Relaxed point defects in Ba8ScGa3Bi4O24 (I4/mmm)

Each is one defect in a periodic cell, named by the atoms that it adds and removes. Nearby atoms may have rearranged, and its site needn't be the most stable one. Unless it was free, the lattice is the bulk crystal's, which may come from another functional.

One Bi vacancy (Ba16Bi7Ga6O48Sc2, net moment 1 μB), relaxed in r2SCAN:
79
Lattice="4.132 -4.132 8.263 0 0 16.526 0 -16.5279 16.526" pbc="T T T"
O 0.003 -2.348 4.077
Ba 1.855 -1.872 5.957
O 0.01 -4.196 6.194
Bi 0.002 -4.179 8.279
O 2.081 -4.212 8.347
Ba 1.964 -2.036 10.198
O 0.009 -0.045 10.223
Ba 2.098 -6.29 10.379
O 0.03 -4.218 10.444
O 2.556 -4.001 12.178
O 0.089 -2.216 12.328
Bi 0.038 -0.08 12.347
O 0.019 -10.351 12.379
O 2.061 -8.293 12.387
O 0.029 -6.12 12.411
Ba 2.272 -6.118 14.334
O 0.098 -4.115 14.311
O 0.048 -0.103 14.43
O 0.048 -12.43 14.477
Ba 2.04 -10.334 14.461
Ba 2.145 -2.204 14.476
Ga 4.115 -12.407 16.521
O 4.112 -10.429 16.536
Ga 4.093 -4.124 16.522
O 0.026 -14.527 16.595
Bi 0.018 -12.45 16.567
O 2.13 -12.439 16.567
O 0.025 -10.373 16.638
O 2.061 -8.315 16.59
O 4.124 -6.223 16.562
O 2.065 -4.168 16.554
O 4.131 -12.418 18.536
Ba 2.042 -6.17 18.544
Ba 2.158 -14.541 18.636
Ba 2.089 -10.379 18.569
O 0.046 -12.6 18.752
Ba 2.01 -2.038 18.766
O 2.327 -16.533 20.618
Ga 3.88 -8.278 20.634
O 2.093 -4.252 20.619
O 1.967 -12.46 20.67
Bi 4.117 -12.407 20.66
O 2.01 -8.275 20.673
Ba 2.011 -14.681 22.649
O 4.127 -12.447 22.718
Ba 2.054 -10.349 22.729
Ba 2.001 -6.198 22.709
Sc 4.109 -4.153 24.643
O 2.055 -12.422 24.693
O 4.095 -10.356 24.691
O 1.996 -8.281 24.701
O 2.07 -16.541 24.846
Sc 4.12 -12.413 24.757
Bi 4.125 -8.293 24.758
O 4.128 -6.211 24.855
Ba 1.995 -14.47 26.813
O 0.102 -12.377 26.845
Ba 2.02 -10.313 26.838
O 4.074 -8.402 26.844
O 4.061 -12.351 26.872
O 4.098 -20.619 27.079
O 3.824 -20.254 28.369
O 2.18 -16.74 28.873
Ga 4.11 -16.317 28.905
O 0.103 -14.532 28.893
O 4.068 -14.455 28.905
Ga 0.02 -12.381 28.893
O 1.959 -12.397 28.947
Bi 4.052 -12.354 28.924
Ga 4.097 -8.31 28.888
O 4.097 -10.26 28.953
O 4.096 -16.696 30.825
Ba 2.026 -14.435 30.981
O 4.077 -12.402 31.002
O 4.118 -20.63 31.208
Bi 4.125 -16.563 33.019
O 4.123 -14.435 32.971
O 4.114 -18.628 33.103
O 2.045 -16.542 33.102
